Relaxed point defects in Pd3Bi2Te2 (C2/m)

Each is one defect in a periodic cell, named by the atoms that it adds and removes. Nearby atoms may have rearranged, and its site needn't be the most stable one. Unless it was free, the lattice is the bulk crystal's, which may come from another functional.

One Bi vacancy (Bi15Pd24Te16), relaxed in r2SCAN:
55
Lattice="-11.9074 0 0.0525 -5.9578 -8.8145 -6.4034 -23.8148 -17.6291 0.1051" pbc="T T T"
Pd -23.82 -20.241 -6.321
Pd -26.811 -19.859 -6.268
Pd -29.766 -19.539 -6.276
Pd -17.859 -15.719 -6.328
Pd -14.903 -15.399 -6.321
Pd -23.82 -15.017 -6.321
Bi -25.143 -17.629 -5.382
Bi -31.149 -22.05 -5.252
Bi -19.241 -13.208 -5.305
Bi -19.453 -17.629 -4.877
Bi -7.502 -8.815 -4.922
Bi -25.442 -22.05 -4.785
Bi -13.535 -13.209 -4.837
Pd -16.415 -13.245 -4.482
Pd -28.323 -22.013 -4.429
Te -16.294 -10.618 -4.254
Pd -10.301 -8.815 -4.253
Te -16.294 -7.012 -4.254
Te -10.4 -6.226 -4.257
Te -34.195 -20.233 -4.152
Pd -22.309 -17.629 -4.243
Te -22.288 -15.025 -4.205
Te -22.307 -11.403 -4.204
Te -28.259 -19.403 -4.128
Te -28.259 -15.855 -4.128
Te -13.391 -10.623 -2.09
Te -13.391 -7.006 -2.09
Te -7.493 -6.211 -2.083
Te -31.266 -20.218 -1.991
Te -25.344 -19.389 -2.034
Pd -31.221 -17.629 -1.977
Te -25.344 -15.869 -2.034
Te -19.358 -15.041 -2.044
Te -19.4 -11.418 -2.031
Pd -19.356 -8.815 -2.005
Pd -13.432 -4.385 -1.86
Pd -25.339 -13.245 -1.808
Bi -16.28 -4.417 -1.491
Bi -28.187 -13.212 -1.439
Bi -34.029 -17.629 -1.289
Bi -22.204 -8.815 -1.31
Bi -22.477 -13.212 -0.972
Bi -10.569 -4.417 -1.025
Bi -16.512 -8.815 -0.899
Bi -28.618 -17.629 -0.565
Pd -20.883 -15.301 0.037
Pd -14.872 -6.592 0.037
Pd -5.932 -2.646 0.018
Pd -8.975 -2.328 -0.015
Pd -14.878 -2.241 0.032
Pd -11.911 -1.906 0.039
Pd -23.818 -15.723 0.091
Pd -26.785 -15.388 0.085
Pd -29.746 -14.983 0.123
Pd -26.78 -11.037 0.089
